Relaxed structures: Im-3m Li(110) on P63/mmc MnBi(10-10)

6 cells of Li(110) on 2 of MnBi(10-10), with [1-1-1] along [0001]; the film is strained by +0.6% and −0.3% in the plane and −0.2% along its normal. The learned potential PET-MAD placed the film on the substrate, for up to three pairs of terminations. DFT then relaxed up to 6 Å on each side of the interface, with the rest of the substrate held and the rest of the film rigid, and the same atoms of each slab alone.

The interface (Bi16Li30Mn16), relaxed in r2SCAN+rVV10:
62
Lattice="0 5.9977 0 -8.56 0 0 0 0 38.4" pbc="T T F"
Bi -4.28 1.499 6.82
Bi 0 1.499 6.82
Mn -6.42 0 8.055
Mn -2.14 0 8.055
Mn -6.42 2.999 8.055
Mn -2.14 2.999 8.055
Bi -4.28 4.498 9.291
Bi 0 4.498 9.291
Bi -6.42 1.499 10.526
Bi -2.14 1.499 10.526
Mn -4.28 0 11.762
Mn 0 0 11.762
Mn -4.28 2.999 11.762
Mn 0 2.999 11.762
Bi -6.42 4.498 12.997
Bi -2.14 4.498 12.997
Bi -4.28 1.499 14.233
Bi 0 1.499 14.233
Mn -6.416 3.009 15.465
Mn -2.144 3.008 15.466
Mn -6.419 5.986 15.467
Mn -2.141 5.987 15.468
Bi -4.28 4.5 16.75
Bi -0.001 4.49 16.735
Bi -6.419 1.499 17.898
Bi -2.144 1.498 17.905
Mn -4.279 0.015 19.221
Mn -4.278 2.997 19.215
Mn -0.004 2.976 19.203
Mn -0.003 5.996 19.183
Bi -6.428 4.492 20.725
Li -6.406 1.496 20.762
Li -2.152 1.483 20.793
Bi -2.134 4.491 20.757
Li -8.527 0.113 22.016
Li -4.297 2.879 22.109
Li -8.547 3.122 22.053
Li -4.305 5.823 22.109
Li -6.872 4.688 24.037
Li -1.687 5.086 24.032
Li -7.053 1.693 24.305
Li -1.563 2.104 24.265
Li -4.297 0.772 24.655
Li -4.262 3.703 24.715
Li -8.539 0.581 26.794
Li -2.832 1.581 26.794
Li -5.686 2.58 26.794
Li -8.539 3.58 26.794
Li -2.832 4.58 26.794
Li -5.686 5.579 26.794
Li -4.253 0.575 29.206
Li -7.106 1.575 29.206
Li -1.399 2.575 29.206
Li -4.253 3.574 29.206
Li -7.106 4.574 29.206
Li -1.399 5.573 29.206
Li -8.539 0.582 31.566
Li -2.832 1.581 31.566
Li -5.685 2.581 31.566
Li -8.539 3.58 31.566
Li -2.832 4.58 31.566
Li -5.685 5.58 31.566

The strained slab of Im-3m Li(110) alone (Li30), relaxed in r2SCAN+rVV10:
30
Lattice="0 5.9977 0 -8.56 0 0 0 0 23.04" pbc="T T F"
Li -8.519 0.55 6.751
Li -2.813 1.55 6.751
Li -5.666 2.549 6.751
Li -8.519 3.549 6.751
Li -2.813 4.549 6.751
Li -5.666 5.548 6.751
Li -4.234 0.546 9.109
Li -7.088 1.546 9.109
Li -1.381 2.545 9.109
Li -4.234 3.545 9.109
Li -7.088 4.544 9.109
Li -1.381 5.544 9.109
Li -8.519 0.548 11.517
Li -2.812 1.548 11.517
Li -5.665 2.548 11.517
Li -8.519 3.547 11.517
Li -2.812 4.547 11.517
Li -5.665 5.547 11.517
Li -4.232 0.542 13.929
Li -7.086 1.542 13.929
Li -1.379 2.542 13.929
Li -4.232 3.541 13.929
Li -7.086 4.541 13.929
Li -1.379 5.541 13.929
Li -8.518 0.549 16.289
Li -2.812 1.548 16.289
Li -5.665 2.548 16.289
Li -8.518 3.548 16.289
Li -2.812 4.547 16.289
Li -5.665 5.547 16.289
